Relaxed structures from a DFT study of the reaction Si2H6(g) → SiH3* + SiH3* (dissociative adsorption; the two halves go to the two atoms of one dimer) at whichever two nearby dimer atoms give the lowest path (bare Si and bare Si) on clean Si(001)-2×1

They can include metastable forms and reference structures, such as a clean host or a free molecule. Learned potentials proposed many of the starting structures, and made any amorphous part.

A slab (H38Si114), relaxed in r2SCAN+rVV10 with the first 64 atoms held:
152
Lattice="15.3748 0 0 0 15.3748 0 0 0 27.5" pbc="T T F"
H 1.922 0.789 6
H 5.766 0.789 6
H 9.609 0.789 6
H 13.453 0.789 6
H 1.922 3.055 6
H 5.766 3.055 6
H 9.609 3.055 6
H 13.453 3.055 6
H 1.922 4.633 6
H 5.766 4.633 6
H 9.609 4.633 6
H 13.453 4.633 6
H 1.922 6.899 6
H 5.766 6.899 6
H 9.609 6.899 6
H 13.453 6.899 6
H 1.922 8.476 6
H 5.766 8.476 6
H 9.609 8.476 6
H 13.453 8.476 6
H 1.922 10.742 6
H 5.766 10.742 6
H 9.609 10.742 6
H 13.453 10.742 6
H 1.922 12.32 6
H 5.766 12.32 6
H 9.609 12.32 6
H 13.453 12.32 6
H 1.922 14.586 6
H 5.766 14.586 6
H 9.609 14.586 6
H 13.453 14.586 6
Si 1.922 1.922 6.968
Si 5.766 1.922 6.968
Si 9.609 1.922 6.968
Si 13.453 1.922 6.968
Si 1.922 5.766 6.968
Si 5.766 5.766 6.968
Si 9.609 5.766 6.968
Si 13.453 5.766 6.968
Si 1.922 9.609 6.968
Si 5.766 9.609 6.968
Si 9.609 9.609 6.968
Si 13.453 9.609 6.968
Si 1.922 13.453 6.968
Si 5.766 13.453 6.968
Si 9.609 13.453 6.968
Si 13.453 13.453 6.968
Si 0 1.922 8.327
Si 3.844 1.922 8.327
Si 7.687 1.922 8.327
Si 11.531 1.922 8.327
Si 0 5.766 8.327
Si 3.844 5.766 8.327
Si 7.687 5.766 8.327
Si 11.531 5.766 8.327
Si 0 9.609 8.327
Si 3.844 9.609 8.327
Si 7.687 9.609 8.327
Si 11.531 9.609 8.327
Si 0 13.453 8.327
Si 3.844 13.453 8.327
Si 7.687 13.453 8.327
Si 11.531 13.453 8.327
Si 3.859 0 9.684
Si 7.622 0 9.681
Si 11.548 0 9.687
Si 15.313 0 9.685
Si 3.905 3.844 9.683
Si 7.671 3.844 9.686
Si 11.598 3.843 9.682
Si 15.36 3.842 9.686
Si 3.859 7.687 9.683
Si 7.623 7.687 9.68
Si 11.55 7.688 9.683
Si 15.31 7.687 9.679
Si 3.903 11.53 9.684
Si 7.669 11.53 9.687
Si 11.595 11.531 9.683
Si 15.357 11.533 9.684
Si 1.893 0.001 10.945
Si 9.576 0.001 10.939
Si 1.952 3.847 10.947
Si 9.643 3.844 10.938
Si 1.889 7.687 10.935
Si 9.58 7.69 10.934
Si 1.947 11.532 10.943
Si 9.64 11.53 10.942
Si 5.735 -0.001 11.14
Si 13.425 -0.001 11.145
Si 5.792 3.846 11.141
Si 13.484 3.841 11.143
Si 5.737 7.687 11.138
Si 13.425 7.687 11.14
Si 5.791 11.527 11.142
Si 13.482 11.532 11.143
Si 1.926 1.923 12.272
Si 9.608 1.923 12.267
Si 1.925 5.77 12.266
Si 9.619 5.77 12.259
Si 1.917 9.609 12.258
Si 9.61 9.606 12.269
Si 1.924 13.453 12.271
Si 9.607 13.454 12.268
Si 5.763 1.923 12.547
Si 5.763 5.769 12.548
Si 13.466 5.764 12.547
Si 13.464 9.609 12.548
Si 5.762 13.45 12.547
Si 13.455 1.92 12.556
Si 5.759 9.604 12.551
Si 13.456 13.453 12.555
Si 0.112 1.816 13.806
Si 7.788 1.813 13.799
Si 3.743 2.033 13.808
Si 11.422 2.026 13.806
Si 3.726 5.678 13.786
Si 11.436 5.654 13.796
Si 0.115 5.89 13.805
Si 7.8 5.873 13.784
Si 0.114 9.484 13.805
Si 7.79 9.499 13.801
Si 3.712 9.7 13.774
Si 11.433 9.718 13.798
Si 3.741 13.339 13.806
Si 11.423 13.35 13.805
Si 0.112 13.554 13.809
Si 7.788 13.559 13.8
Si 2.869 -0.001 14.541
Si 10.525 0.001 14.538
Si 8.672 3.843 14.529
Si 0.987 3.855 14.523
Si 10.565 7.684 14.529
Si 0.993 11.516 14.527
Si 8.673 11.53 14.533
Si 2.912 7.69 14.695
Si 3.209 3.862 15.242
Si 8.338 7.679 15.246
Si 3.217 11.51 15.244
Si 0.647 -0.002 15.255
Si 8.299 0 15.263
Si 10.892 3.846 15.257
Si 0.59 7.686 15.316
Si 10.896 11.531 15.255
H 5.564 8.885 16.246
H 6.222 5.183 16.365
H 3.516 7.602 16.373
Si 4.836 7.949 17.128
Si 5.879 5.909 17.612
H 4.32 8.657 18.326
H 4.936 5.107 18.429
H 7.102 6.204 18.398

A slab (H38Si114), relaxed in r2SCAN+rVV10 with the first 64 atoms held:
152
Lattice="15.3748 0 0 0 15.3748 0 0 0 27.5" pbc="T T F"
H 1.922 0.789 6
H 5.766 0.789 6
H 9.609 0.789 6
H 13.453 0.789 6
H 1.922 3.055 6
H 5.766 3.055 6
H 9.609 3.055 6
H 13.453 3.055 6
H 1.922 4.633 6
H 5.766 4.633 6
H 9.609 4.633 6
H 13.453 4.633 6
H 1.922 6.899 6
H 5.766 6.899 6
H 9.609 6.899 6
H 13.453 6.899 6
H 1.922 8.476 6
H 5.766 8.476 6
H 9.609 8.476 6
H 13.453 8.476 6
H 1.922 10.742 6
H 5.766 10.742 6
H 9.609 10.742 6
H 13.453 10.742 6
H 1.922 12.32 6
H 5.766 12.32 6
H 9.609 12.32 6
H 13.453 12.32 6
H 1.922 14.586 6
H 5.766 14.586 6
H 9.609 14.586 6
H 13.453 14.586 6
Si 1.922 1.922 6.968
Si 5.766 1.922 6.968
Si 9.609 1.922 6.968
Si 13.453 1.922 6.968
Si 1.922 5.766 6.968
Si 5.766 5.766 6.968
Si 9.609 5.766 6.968
Si 13.453 5.766 6.968
Si 1.922 9.609 6.968
Si 5.766 9.609 6.968
Si 9.609 9.609 6.968
Si 13.453 9.609 6.968
Si 1.922 13.453 6.968
Si 5.766 13.453 6.968
Si 9.609 13.453 6.968
Si 13.453 13.453 6.968
Si 0 1.922 8.327
Si 3.844 1.922 8.327
Si 7.687 1.922 8.327
Si 11.531 1.922 8.327
Si 0 5.766 8.327
Si 3.844 5.766 8.327
Si 7.687 5.766 8.327
Si 11.531 5.766 8.327
Si 0 9.609 8.327
Si 3.844 9.609 8.327
Si 7.687 9.609 8.327
Si 11.531 9.609 8.327
Si 0 13.453 8.327
Si 3.844 13.453 8.327
Si 7.687 13.453 8.327
Si 11.531 13.453 8.327
Si 3.861 0 9.686
Si 7.626 -0.001 9.684
Si 11.549 0.001 9.683
Si 15.31 0 9.683
Si 3.907 3.844 9.681
Si 7.67 3.844 9.685
Si 11.592 3.844 9.683
Si 15.357 3.844 9.685
Si 3.86 7.687 9.686
Si 7.625 7.688 9.684
Si 11.546 7.686 9.685
Si 15.309 7.687 9.682
Si 3.908 11.531 9.68
Si 7.673 11.531 9.685
Si 11.597 11.531 9.68
Si 15.359 11.531 9.685
Si 1.891 -0.001 10.941
Si 9.584 0 10.942
Si 1.953 3.844 10.939
Si 9.638 3.844 10.943
Si 1.889 7.687 10.941
Si 9.58 7.689 10.945
Si 1.955 11.531 10.938
Si 9.644 11.532 10.938
Si 5.738 -0.001 11.142
Si 5.793 3.845 11.141
Si 13.48 3.844 11.142
Si 5.737 7.687 11.142
Si 13.422 7.689 11.142
Si 5.793 11.531 11.138
Si 13.482 11.531 11.141
Si 13.424 15.373 11.142
Si 1.919 1.922 12.266
Si 9.607 1.921 12.269
Si 1.919 5.765 12.267
Si 9.607 5.765 12.271
Si 1.92 9.611 12.267
Si 9.61 9.611 12.265
Si 1.923 13.451 12.269
Si 9.618 13.455 12.261
Si 5.761 1.923 12.549
Si 13.45 1.921 12.549
Si 13.448 5.766 12.55
Si 5.765 9.611 12.547
Si 5.768 13.45 12.549
Si 5.764 5.766 12.551
Si 13.443 9.61 12.55
Si 13.445 13.451 12.55
Si 0.103 1.813 13.802
Si 7.787 1.818 13.801
Si 3.734 2.03 13.802
Si 11.423 2.026 13.804
Si 3.735 5.657 13.803
Si 11.421 5.664 13.805
Si 0.102 5.871 13.802
Si 7.789 5.875 13.807
Si 0.1 9.502 13.8
Si 7.804 9.514 13.777
Si 3.737 9.716 13.801
Si 11.418 9.731 13.809
Si 3.741 13.344 13.804
Si 11.422 13.33 13.812
Si 7.815 13.546 13.768
Si 0.102 13.557 13.8
Si 0.985 3.842 14.538
Si 8.677 3.846 14.538
Si 2.851 7.687 14.534
Si 10.538 7.7 14.528
Si 0.984 11.528 14.538
Si 2.851 15.373 14.532
Si 10.544 15.365 14.526
Si 8.605 11.53 14.686
Si 8.313 7.704 15.242
Si 8.314 15.364 15.233
Si 3.21 3.843 15.263
Si 10.9 3.844 15.257
Si 0.627 7.688 15.258
Si 3.211 11.529 15.262
Si 10.922 11.529 15.311
Si 0.628 15.371 15.258
H 7.853 11.377 16.284
H 6.079 13.013 16.49
Si 7.054 12.251 17.3
H 9.863 13.669 17.749
H 6.365 11.182 18.064
Si 8.628 13.469 18.538
H 8.023 14.764 18.927
H 8.935 12.668 19.751

A slab (H38Si114), relaxed in r2SCAN+rVV10 with the first 64 atoms held:
152
Lattice="15.3748 0 0 0 15.3748 0 0 0 27.5" pbc="T T F"
H 1.922 0.789 6
H 5.766 0.789 6
H 9.609 0.789 6
H 13.453 0.789 6
H 1.922 3.055 6
H 5.766 3.055 6
H 9.609 3.055 6
H 13.453 3.055 6
H 1.922 4.633 6
H 5.766 4.633 6
H 9.609 4.633 6
H 13.453 4.633 6
H 1.922 6.899 6
H 5.766 6.899 6
H 9.609 6.899 6
H 13.453 6.899 6
H 1.922 8.476 6
H 5.766 8.476 6
H 9.609 8.476 6
H 13.453 8.476 6
H 1.922 10.742 6
H 5.766 10.742 6
H 9.609 10.742 6
H 13.453 10.742 6
H 1.922 12.32 6
H 5.766 12.32 6
H 9.609 12.32 6
H 13.453 12.32 6
H 1.922 14.586 6
H 5.766 14.586 6
H 9.609 14.586 6
H 13.453 14.586 6
Si 1.922 1.922 6.968
Si 5.766 1.922 6.968
Si 9.609 1.922 6.968
Si 13.453 1.922 6.968
Si 1.922 5.766 6.968
Si 5.766 5.766 6.968
Si 9.609 5.766 6.968
Si 13.453 5.766 6.968
Si 1.922 9.609 6.968
Si 5.766 9.609 6.968
Si 9.609 9.609 6.968
Si 13.453 9.609 6.968
Si 1.922 13.453 6.968
Si 5.766 13.453 6.968
Si 9.609 13.453 6.968
Si 13.453 13.453 6.968
Si 0 1.922 8.327
Si 3.844 1.922 8.327
Si 7.687 1.922 8.327
Si 11.531 1.922 8.327
Si 0 5.766 8.327
Si 3.844 5.766 8.327
Si 7.687 5.766 8.327
Si 11.531 5.766 8.327
Si 0 9.609 8.327
Si 3.844 9.609 8.327
Si 7.687 9.609 8.327
Si 11.531 9.609 8.327
Si 0 13.453 8.327
Si 3.844 13.453 8.327
Si 7.687 13.453 8.327
Si 11.531 13.453 8.327
Si 3.859 0 9.684
Si 7.622 0 9.681
Si 11.55 0 9.687
Si 15.314 0 9.685
Si 3.904 3.845 9.684
Si 7.67 3.845 9.687
Si 11.596 3.844 9.684
Si 15.357 3.841 9.682
Si 3.859 7.687 9.683
Si 7.623 7.688 9.68
Si 11.55 7.687 9.685
Si 15.309 7.688 9.677
Si 3.904 11.53 9.684
Si 7.671 11.53 9.687
Si 11.596 11.531 9.684
Si 15.358 11.534 9.683
Si 1.894 0 10.946
Si 9.578 0 10.938
Si 1.946 3.842 10.941
Si 9.641 3.846 10.943
Si 1.887 7.688 10.932
Si 9.579 7.688 10.936
Si 1.947 11.532 10.942
Si 9.642 11.528 10.944
Si 5.736 0 11.14
Si 13.428 0 11.146
Si 5.792 3.847 11.142
Si 13.484 3.842 11.142
Si 5.739 7.687 11.137
Si 13.427 7.687 11.141
Si 5.792 11.527 11.143
Si 13.485 11.533 11.142
Si 1.926 1.922 12.272
Si 9.609 1.922 12.267
Si 1.913 5.765 12.252
Si 9.612 5.772 12.27
Si 1.917 9.609 12.256
Si 9.613 9.603 12.272
Si 1.926 13.452 12.272
Si 9.609 13.454 12.268
Si 5.764 1.923 12.547
Si 5.76 5.771 12.549
Si 13.47 5.764 12.547
Si 13.471 9.61 12.548
Si 5.764 13.451 12.547
Si 13.46 1.921 12.556
Si 5.761 9.603 12.551
Si 13.46 13.453 12.555
Si 0.116 1.819 13.811
Si 7.79 1.813 13.799
Si 3.743 2.036 13.808
Si 11.426 2.026 13.803
Si 3.707 5.681 13.762
Si 11.44 5.657 13.795
Si 0.118 5.889 13.807
Si 7.793 5.875 13.802
Si 0.119 9.483 13.808
Si 7.793 9.497 13.805
Si 3.711 9.695 13.769
Si 11.441 9.722 13.797
Si 3.743 13.34 13.807
Si 11.426 13.352 13.803
Si 0.115 13.554 13.81
Si 7.79 13.559 13.799
Si 2.87 0.001 14.542
Si 10.528 0.002 14.537
Si 8.675 3.842 14.531
Si 0.998 3.858 14.528
Si 10.58 7.69 14.533
Si 0.998 11.515 14.527
Si 8.675 11.53 14.532
Si 2.923 7.687 14.71
Si 3.224 3.872 15.239
Si 3.222 11.507 15.241
Si 0.648 -0.001 15.259
Si 8.302 -0.001 15.263
Si 10.898 3.846 15.252
Si 0.595 7.686 15.323
Si 8.353 7.685 15.26
Si 10.899 11.533 15.253
H 5.611 6.483 15.979
H 5.58 8.957 16.133
H 3.561 7.676 16.366
Si 5.11 7.673 16.696
Si 5.15 7.51 19.032
H 4.475 6.25 19.419
H 6.562 7.5 19.482
H 4.436 8.677 19.6

A slab (H38Si114), relaxed in r2SCAN+rVV10 with the first 64 atoms held:
152
Lattice="15.3748 0 0 0 15.3748 0 0 0 27.5" pbc="T T F"
H 1.922 0.789 6
H 5.766 0.789 6
H 9.609 0.789 6
H 13.453 0.789 6
H 1.922 3.055 6
H 5.766 3.055 6
H 9.609 3.055 6
H 13.453 3.055 6
H 1.922 4.633 6
H 5.766 4.633 6
H 9.609 4.633 6
H 13.453 4.633 6
H 1.922 6.899 6
H 5.766 6.899 6
H 9.609 6.899 6
H 13.453 6.899 6
H 1.922 8.476 6
H 5.766 8.476 6
H 9.609 8.476 6
H 13.453 8.476 6
H 1.922 10.742 6
H 5.766 10.742 6
H 9.609 10.742 6
H 13.453 10.742 6
H 1.922 12.32 6
H 5.766 12.32 6
H 9.609 12.32 6
H 13.453 12.32 6
H 1.922 14.586 6
H 5.766 14.586 6
H 9.609 14.586 6
H 13.453 14.586 6
Si 1.922 1.922 6.968
Si 5.766 1.922 6.968
Si 9.609 1.922 6.968
Si 13.453 1.922 6.968
Si 1.922 5.766 6.968
Si 5.766 5.766 6.968
Si 9.609 5.766 6.968
Si 13.453 5.766 6.968
Si 1.922 9.609 6.968
Si 5.766 9.609 6.968
Si 9.609 9.609 6.968
Si 13.453 9.609 6.968
Si 1.922 13.453 6.968
Si 5.766 13.453 6.968
Si 9.609 13.453 6.968
Si 13.453 13.453 6.968
Si 0 1.922 8.327
Si 3.844 1.922 8.327
Si 7.687 1.922 8.327
Si 11.531 1.922 8.327
Si 0 5.766 8.327
Si 3.844 5.766 8.327
Si 7.687 5.766 8.327
Si 11.531 5.766 8.327
Si 0 9.609 8.327
Si 3.844 9.609 8.327
Si 7.687 9.609 8.327
Si 11.531 9.609 8.327
Si 0 13.453 8.327
Si 3.844 13.453 8.327
Si 7.687 13.453 8.327
Si 11.531 13.453 8.327
Si 3.869 0.001 9.69
Si 7.631 0.001 9.686
Si 3.903 3.843 9.68
Si 7.658 3.843 9.683
Si 11.574 3.845 9.689
Si 15.354 3.844 9.687
Si 3.867 7.686 9.687
Si 7.634 7.686 9.682
Si 11.564 7.69 9.674
Si 15.319 7.689 9.679
Si 3.9 11.533 9.678
Si 7.672 11.533 9.686
Si 11.588 11.531 9.687
Si 15.351 11.531 9.69
Si 11.55 15.371 9.682
Si 15.318 15.373 9.679
Si 1.896 -0.001 10.94
Si 1.95 3.843 10.942
Si 1.896 7.688 10.941
Si 9.603 7.692 10.923
Si 1.949 11.531 10.941
Si 9.59 15.369 10.945
Si 9.615 3.85 10.955
Si 9.634 11.532 10.954
Si 5.782 3.838 11.142
Si 13.467 3.847 11.137
Si 5.748 7.679 11.143
Si 13.436 7.697 11.135
Si 5.786 11.541 11.129
Si 13.43 15.363 11.132
Si 5.748 0.008 11.154
Si 13.472 11.527 11.152
Si 1.923 1.92 12.268
Si 9.548 1.919 12.266
Si 1.923 5.766 12.269
Si 9.581 5.784 12.257
Si 1.918 9.609 12.269
Si 9.638 9.601 12.25
Si 1.921 13.453 12.267
Si 9.606 13.453 12.29
Si 13.473 1.914 12.527
Si 13.462 5.772 12.537
Si 5.749 9.618 12.524
Si 5.782 1.928 12.572
Si 5.772 5.757 12.554
Si 13.44 9.605 12.566
Si 5.764 13.453 12.552
Si 13.449 13.453 12.56
Si 7.79 9.573 13.735
Si 0.109 1.806 13.805
Si 7.811 1.912 13.836
Si 11.436 1.903 13.76
Si 3.74 2.03 13.803
Si 3.742 5.655 13.802
Si 7.812 5.723 13.791
Si 11.42 5.822 13.76
Si 0.107 5.876 13.803
Si 0.102 9.5 13.806
Si 3.736 9.721 13.801
Si 11.393 9.659 13.798
Si 3.735 13.348 13.803
Si 11.426 13.336 13.832
Si 0.108 13.557 13.805
Si 7.781 13.566 13.824
Si 2.852 0.004 14.539
Si 0.983 3.842 14.535
Si 10.427 3.854 14.53
Si 2.865 7.686 14.535
Si 0.992 11.527 14.541
Si 8.71 11.557 14.542
Si 10.449 15.321 14.551
Si 8.391 7.674 14.996
Si 10.797 7.719 15.012
Si 8.244 0.032 15.248
Si 8.231 3.837 15.182
Si 10.924 11.499 15.245
Si 3.206 3.843 15.26
Si 0.64 7.688 15.262
Si 3.219 11.532 15.264
Si 0.626 15.369 15.269
H 5.964 7.612 16.999
Si 7.436 7.795 17.127
Si 11.653 7.64 17.188
H 13.108 7.947 17.163
H 11.457 6.275 17.744
H 7.701 9.133 17.717
H 7.979 6.744 18.024
H 10.955 8.623 18.057

A slab (H38Si114), relaxed in r2SCAN+rVV10 with the first 64 atoms held:
152
Lattice="15.3748 0 0 0 15.3748 0 0 0 27.5" pbc="T T F"
H 1.922 0.789 6
H 5.766 0.789 6
H 9.609 0.789 6
H 13.453 0.789 6
H 1.922 3.055 6
H 5.766 3.055 6
H 9.609 3.055 6
H 13.453 3.055 6
H 1.922 4.633 6
H 5.766 4.633 6
H 9.609 4.633 6
H 13.453 4.633 6
H 1.922 6.899 6
H 5.766 6.899 6
H 9.609 6.899 6
H 13.453 6.899 6
H 1.922 8.476 6
H 5.766 8.476 6
H 9.609 8.476 6
H 13.453 8.476 6
H 1.922 10.742 6
H 5.766 10.742 6
H 9.609 10.742 6
H 13.453 10.742 6
H 1.922 12.32 6
H 5.766 12.32 6
H 9.609 12.32 6
H 13.453 12.32 6
H 1.922 14.586 6
H 5.766 14.586 6
H 9.609 14.586 6
H 13.453 14.586 6
Si 1.922 1.922 6.968
Si 5.766 1.922 6.968
Si 9.609 1.922 6.968
Si 13.453 1.922 6.968
Si 1.922 5.766 6.968
Si 5.766 5.766 6.968
Si 9.609 5.766 6.968
Si 13.453 5.766 6.968
Si 1.922 9.609 6.968
Si 5.766 9.609 6.968
Si 9.609 9.609 6.968
Si 13.453 9.609 6.968
Si 1.922 13.453 6.968
Si 5.766 13.453 6.968
Si 9.609 13.453 6.968
Si 13.453 13.453 6.968
Si 0 1.922 8.327
Si 3.844 1.922 8.327
Si 7.687 1.922 8.327
Si 11.531 1.922 8.327
Si 0 5.766 8.327
Si 3.844 5.766 8.327
Si 7.687 5.766 8.327
Si 11.531 5.766 8.327
Si 0 9.609 8.327
Si 3.844 9.609 8.327
Si 7.687 9.609 8.327
Si 11.531 9.609 8.327
Si 0 13.453 8.327
Si 3.844 13.453 8.327
Si 7.687 13.453 8.327
Si 11.531 13.453 8.327
Si 3.862 0 9.688
Si 7.624 0 9.683
Si 11.545 0 9.685
Si 15.311 0 9.681
Si 3.905 3.842 9.68
Si 7.672 3.842 9.686
Si 11.589 3.844 9.686
Si 15.355 3.844 9.686
Si 3.859 7.687 9.685
Si 7.628 7.687 9.678
Si 11.558 7.687 9.678
Si 15.312 7.687 9.682
Si 3.904 11.533 9.68
Si 7.671 11.533 9.685
Si 11.589 11.531 9.686
Si 15.355 11.531 9.686
Si 1.89 0 10.94
Si 9.576 -0.001 10.943
Si 1.952 3.844 10.939
Si 1.89 7.687 10.943
Si 9.589 7.686 10.924
Si 1.951 11.531 10.94
Si 9.635 3.845 10.953
Si 9.634 11.532 10.951
Si 5.74 0 11.148
Si 13.425 0 11.14
Si 5.792 3.834 11.136
Si 13.478 3.848 11.144
Si 5.742 7.687 11.134
Si 13.43 7.687 11.144
Si 5.791 11.54 11.136
Si 13.478 11.526 11.144
Si 9.643 9.6 12.249
Si 1.923 1.923 12.266
Si 9.612 1.918 12.276
Si 1.923 5.764 12.269
Si 9.646 5.776 12.255
Si 1.922 9.61 12.269
Si 1.923 13.452 12.267
Si 9.611 13.456 12.278
Si 13.456 1.922 12.546
Si 5.755 5.759 12.533
Si 5.754 9.615 12.532
Si 13.456 13.452 12.546
Si 5.771 1.92 12.562
Si 13.446 5.767 12.556
Si 13.445 9.607 12.556
Si 5.77 13.454 12.561
Si 7.801 5.802 13.747
Si 7.801 9.571 13.743
Si 0.107 1.815 13.801
Si 7.801 1.801 13.82
Si 3.735 2.029 13.806
Si 11.434 2.022 13.805
Si 3.739 5.654 13.803
Si 11.409 5.719 13.798
Si 0.105 5.872 13.801
Si 0.103 9.501 13.804
Si 3.738 9.722 13.803
Si 11.404 9.658 13.79
Si 3.736 13.348 13.806
Si 11.434 13.351 13.806
Si 0.107 13.557 13.801
Si 7.799 13.57 13.822
Si 2.841 0.001 14.537
Si 0.99 3.844 14.537
Si 8.726 3.812 14.538
Si 2.863 7.688 14.534
Si 0.99 11.528 14.538
Si 8.725 11.56 14.539
Si 10.554 -0.001 14.551
Si 8.467 7.687 15.004
Si 10.873 7.691 14.992
Si 10.938 3.863 15.224
Si 10.938 11.509 15.224
Si 0.617 -0.001 15.262
Si 8.329 -0.001 15.284
Si 3.215 3.843 15.266
Si 0.641 7.686 15.256
Si 3.216 11.533 15.266
H 5.964 7.592 16.901
Si 7.436 7.697 17.101
Si 11.651 7.746 17.2
H 13.108 8.041 17.204
H 7.736 8.96 17.822
H 11.413 6.438 17.861
H 7.896 6.541 17.913
H 10.936 8.805 17.957

A slab (H38Si114), relaxed in r2SCAN+rVV10 with the first 64 atoms held:
152
Lattice="15.3748 0 0 0 15.3748 0 0 0 27.5" pbc="T T F"
H 1.922 0.789 6
H 5.766 0.789 6
H 9.609 0.789 6
H 13.453 0.789 6
H 1.922 3.055 6
H 5.766 3.055 6
H 9.609 3.055 6
H 13.453 3.055 6
H 1.922 4.633 6
H 5.766 4.633 6
H 9.609 4.633 6
H 13.453 4.633 6
H 1.922 6.899 6
H 5.766 6.899 6
H 9.609 6.899 6
H 13.453 6.899 6
H 1.922 8.476 6
H 5.766 8.476 6
H 9.609 8.476 6
H 13.453 8.476 6
H 1.922 10.742 6
H 5.766 10.742 6
H 9.609 10.742 6
H 13.453 10.742 6
H 1.922 12.32 6
H 5.766 12.32 6
H 9.609 12.32 6
H 13.453 12.32 6
H 1.922 14.586 6
H 5.766 14.586 6
H 9.609 14.586 6
H 13.453 14.586 6
Si 1.922 1.922 6.968
Si 5.766 1.922 6.968
Si 9.609 1.922 6.968
Si 13.453 1.922 6.968
Si 1.922 5.766 6.968
Si 5.766 5.766 6.968
Si 9.609 5.766 6.968
Si 13.453 5.766 6.968
Si 1.922 9.609 6.968
Si 5.766 9.609 6.968
Si 9.609 9.609 6.968
Si 13.453 9.609 6.968
Si 1.922 13.453 6.968
Si 5.766 13.453 6.968
Si 9.609 13.453 6.968
Si 13.453 13.453 6.968
Si 0 1.922 8.327
Si 3.844 1.922 8.327
Si 7.687 1.922 8.327
Si 11.531 1.922 8.327
Si 0 5.766 8.327
Si 3.844 5.766 8.327
Si 7.687 5.766 8.327
Si 11.531 5.766 8.327
Si 0 9.609 8.327
Si 3.844 9.609 8.327
Si 7.687 9.609 8.327
Si 11.531 9.609 8.327
Si 0 13.453 8.327
Si 3.844 13.453 8.327
Si 7.687 13.453 8.327
Si 11.531 13.453 8.327
Si 3.859 0 9.684
Si 7.622 0 9.681
Si 11.548 0 9.687
Si 15.313 0 9.685
Si 3.905 3.844 9.683
Si 7.671 3.844 9.685
Si 11.598 3.843 9.682
Si 15.36 3.842 9.686
Si 3.859 7.687 9.683
Si 7.623 7.687 9.68
Si 11.55 7.688 9.683
Si 15.31 7.687 9.68
Si 3.903 11.53 9.684
Si 7.67 11.53 9.687
Si 11.595 11.531 9.683
Si 15.357 11.533 9.684
Si 1.893 0 10.945
Si 9.576 0.001 10.939
Si 1.951 3.846 10.947
Si 9.643 3.844 10.938
Si 1.889 7.687 10.936
Si 9.58 7.69 10.934
Si 1.947 11.531 10.943
Si 9.641 11.531 10.942
Si 5.735 -0.001 11.14
Si 13.425 0 11.145
Si 5.792 3.846 11.14
Si 13.484 3.841 11.143
Si 5.737 7.687 11.138
Si 13.425 7.687 11.14
Si 5.791 11.527 11.142
Si 13.482 11.532 11.143
Si 1.927 1.923 12.272
Si 9.608 1.923 12.267
Si 1.925 5.769 12.265
Si 9.618 5.77 12.259
Si 1.918 9.609 12.259
Si 9.61 9.606 12.268
Si 1.924 13.453 12.271
Si 9.608 13.454 12.268
Si 5.763 1.923 12.546
Si 5.763 5.769 12.547
Si 13.466 5.764 12.547
Si 13.464 9.609 12.549
Si 5.762 13.45 12.547
Si 13.455 1.92 12.556
Si 5.759 9.604 12.551
Si 13.456 13.453 12.555
Si 0.112 1.816 13.806
Si 7.788 1.814 13.799
Si 3.744 2.033 13.809
Si 11.422 2.027 13.807
Si 3.726 5.678 13.785
Si 11.435 5.654 13.796
Si 0.115 5.89 13.805
Si 7.8 5.874 13.784
Si 0.114 9.484 13.806
Si 7.79 9.499 13.801
Si 3.714 9.699 13.776
Si 11.433 9.718 13.798
Si 3.741 13.339 13.807
Si 11.423 13.351 13.805
Si 0.112 13.554 13.809
Si 7.788 13.559 13.8
Si 2.869 -0.001 14.542
Si 10.525 0.001 14.538
Si 8.671 3.844 14.528
Si 0.988 3.855 14.524
Si 10.563 7.685 14.53
Si 0.994 11.516 14.527
Si 8.673 11.53 14.533
Si 2.913 7.689 14.694
Si 3.21 3.862 15.242
Si 8.336 7.679 15.246
Si 3.217 11.511 15.245
Si 8.298 0 15.263
Si 10.892 3.846 15.258
Si 0.592 7.685 15.316
Si 10.896 11.531 15.256
Si 0.646 15.373 15.255
H 5.555 8.897 16.291
H 6.227 5.188 16.363
H 3.521 7.59 16.371
Si 4.826 7.94 17.15
Si 5.885 5.904 17.616
H 4.952 5.091 18.432
H 7.111 6.202 18.397
H 4.286 8.624 18.351
